Relaxed crystal structures

Ni3(PO4)2 (P21/c), relaxed in r2SCAN+rVV10:
{"group": "P2_1/c", "cell": {"a": 5.782, "b": 4.673, "c": 10.042, "beta": 88.57}, "sites": [["Ni", "2a", 0, 0, 0], ["Ni", "4e", 0.2566, 0.9858, 0.2728], ["P", "4e", 0.2511, 0.4209, 0.0938], ["O", "4e", 0.2349, 0.7464, 0.1], ["O", "4e", 0.2447, 0.1947, 0.4502], ["O", "4e", 0.0338, 0.2643, 0.1626], ["O", "4e", 0.4523, 0.2962, 0.1718]]}

Ni2Te3O8 (C2/c), relaxed in r2SCAN+rVV10:
{"group": "C2/c", "cell": {"a": 12.323, "b": 5.156, "c": 11.387, "beta": 98.63}, "sites": [["Te", "4e", 0, 0.188, 0.25], ["Te", "8f", 0.3667, 0.3122, 0.4438], ["Ni", "8f", 0.2645, 0.3202, 0.1433], ["O", "8f", 0.4174, 0.4535, 0.1451], ["O", "8f", 0.3879, 0.651, 0.3697], ["O", "8f", 0.2988, 0.1529, 0.3017], ["O", "8f", 0.2332, 0.4906, 0.4733]]}

Sr2Ni3O8 (R-3m), relaxed in r2SCAN+rVV10:
{"group": "R-3m", "cell": {"a": 5.786, "c": 16.213}, "sites": [["Ni", "9e", 0.5, 0, 0], ["Sr", "6c", 0, 0, 0.1481], ["O", "6c", 0, 0, 0.3926], ["O", "18h", 0.8157, 0.1843, 0.0601]]}

Ca2Ni3O8 (R-3m), relaxed in r2SCAN+rVV10:
{"group": "R-3m", "cell": {"a": 5.704, "c": 15.302}, "sites": [["Ni", "9e", 0.5, 0, 0], ["Ca", "6c", 0, 0, 0.1492], ["O", "6c", 0, 0, 0.3955], ["O", "18h", 0.8173, 0.1827, 0.0651]]}

Ba2Pt3O8 (C2/m), relaxed in r2SCAN+rVV10:
{"group": "C2/m", "cell": {"a": 12.213, "b": 6.326, "c": 5.428, "beta": 109.89}, "sites": [["Pt", "2c", 0, 0, 0.5], ["Pt", "4g", 0, 0.252, 0], ["Ba", "4i", 0.2198, 0.5, 0.6727], ["O", "8j", 0.0927, 0.2224, 0.3865], ["O", "4i", 0.0853, 0, 0.8971], ["O", "4i", 0.0924, 0.5, 0.9513]]}

K2Pt3O8 (C2/m), relaxed in r2SCAN+rVV10:
{"group": "C2/m", "cell": {"a": 12.531, "b": 6.196, "c": 5.266, "beta": 108.22}, "sites": [["Pt", "2c", 0, 0, 0.5], ["Pt", "4g", 0, 0.2559, 0], ["K", "4i", 0.2292, 0.5, 0.6691], ["O", "8j", 0.086, 0.224, 0.3823], ["O", "4i", 0.0849, 0, 0.8986], ["O", "4i", 0.0899, 0.5, 0.9466]]}

Rb2Pt3O8 (C2/m), relaxed in r2SCAN+rVV10:
{"group": "C2/m", "cell": {"a": 13.212, "b": 6.202, "c": 5.281, "beta": 107.58}, "sites": [["Pt", "2c", 0, 0, 0.5], ["Pt", "4g", 0, 0.2558, 0], ["Rb", "4i", 0.2307, 0.5, 0.6749], ["O", "8j", 0.0808, 0.224, 0.3792], ["O", "4i", 0.0802, 0, 0.8955], ["O", "4i", 0.0853, 0.5, 0.946]]}

K2Os3O8 (C2/m), relaxed in r2SCAN+rVV10:
{"group": "C2/m", "cell": {"a": 12.884, "b": 5.651, "c": 5.402, "beta": 109.75}, "sites": [["Os", "2c", 0, 0, 0.5], ["Os", "4g", 0, 0.2857, 0], ["K", "4i", 0.2378, 0.5, 0.6825], ["O", "8j", 0.079, 0.2364, 0.3719], ["O", "4i", 0.0798, 0, 0.9047], ["O", "4i", 0.1122, 0.5, 0.967]]}

K2Os3O8 (C2/m), relaxed in r2SCAN:
{"group": "C2/m", "cell": {"a": 13.03, "b": 5.677, "c": 5.414, "beta": 109.9}, "sites": [["Os", "2c", 0, 0, 0.5], ["Os", "4g", 0, 0.2853, 0], ["K", "4i", 0.2368, 0.5, 0.6839], ["O", "8j", 0.0784, 0.2362, 0.3709], ["O", "4i", 0.0788, 0, 0.9038], ["O", "4i", 0.1108, 0.5, 0.9677]]}

Ni3V2O8 (Cmce), relaxed in r2SCAN+rVV10:
{"group": "Cmce", "cell": {"a": 5.854, "b": 11.328, "c": 8.168}, "sites": [["Ni", "4a", 0, 0, 0], ["Ni", "8e", 0.25, 0.1304, 0.25], ["V", "8f", 0, 0.3753, 0.1184], ["O", "8f", 0, 0.248, 0.2324], ["O", "8f", 0, -0.0002, 0.2457], ["O", "16g", 0.2628, 0.119, 0.0022]]}

Rb2Pt3O8 (C2/m), relaxed in r2SCAN:
{"group": "C2/m", "cell": {"a": 13.344, "b": 6.229, "c": 5.301, "beta": 107.67}, "sites": [["Pt", "2c", 0, 0, 0.5], ["Pt", "4g", 0, 0.2557, 0], ["Rb", "4i", 0.2296, 0.5, 0.6753], ["O", "8j", 0.0802, 0.2228, 0.3786], ["O", "4i", 0.0791, 0, 0.8956], ["O", "4i", 0.0842, 0.5, 0.9462]]}

Rb2Pt3O8 (R-3m), relaxed in r2SCAN+rVV10:
{"group": "R-3m", "cell": {"a": 6.19, "c": 18.624}, "sites": [["Pt", "9e", 0.5, 0, 0], ["Rb", "6c", 0, 0, 0.1537], ["O", "6c", 0, 0, 0.3871], ["O", "18h", 0.8163, 0.1837, 0.0533]]}

K2Pt3O8 (R-3m), no spin, relaxed in r2SCAN+rVV10:
{"group": "R-3m", "cell": {"a": 6.179, "c": 17.575}, "sites": [["Pt", "9e", 0.5, 0, 0], ["K", "6c", 0, 0, 0.1525], ["O", "6c", 0, 0, 0.3903], ["O", "18h", 0.8164, 0.1836, 0.0567]]}

Rb2Pt3O8 (Pmma), relaxed in r2SCAN+rVV10:
{"group": "Pmma", "cell": {"a": 12.745, "b": 6.167, "c": 5.267}, "sites": [["Pt", "2c", 0, 0, 0.5], ["Pt", "4g", 0, 0.257, 0], ["Rb", "2f", 0.25, 0.5, 0.513], ["Rb", "2e", 0.25, 0, 0.1334], ["O", "8l", 0.0799, 0.2282, 0.3211], ["O", "4i", 0.079, 0, 0.8334], ["O", "4j", 0.0849, 0.5, 0.8779]]}
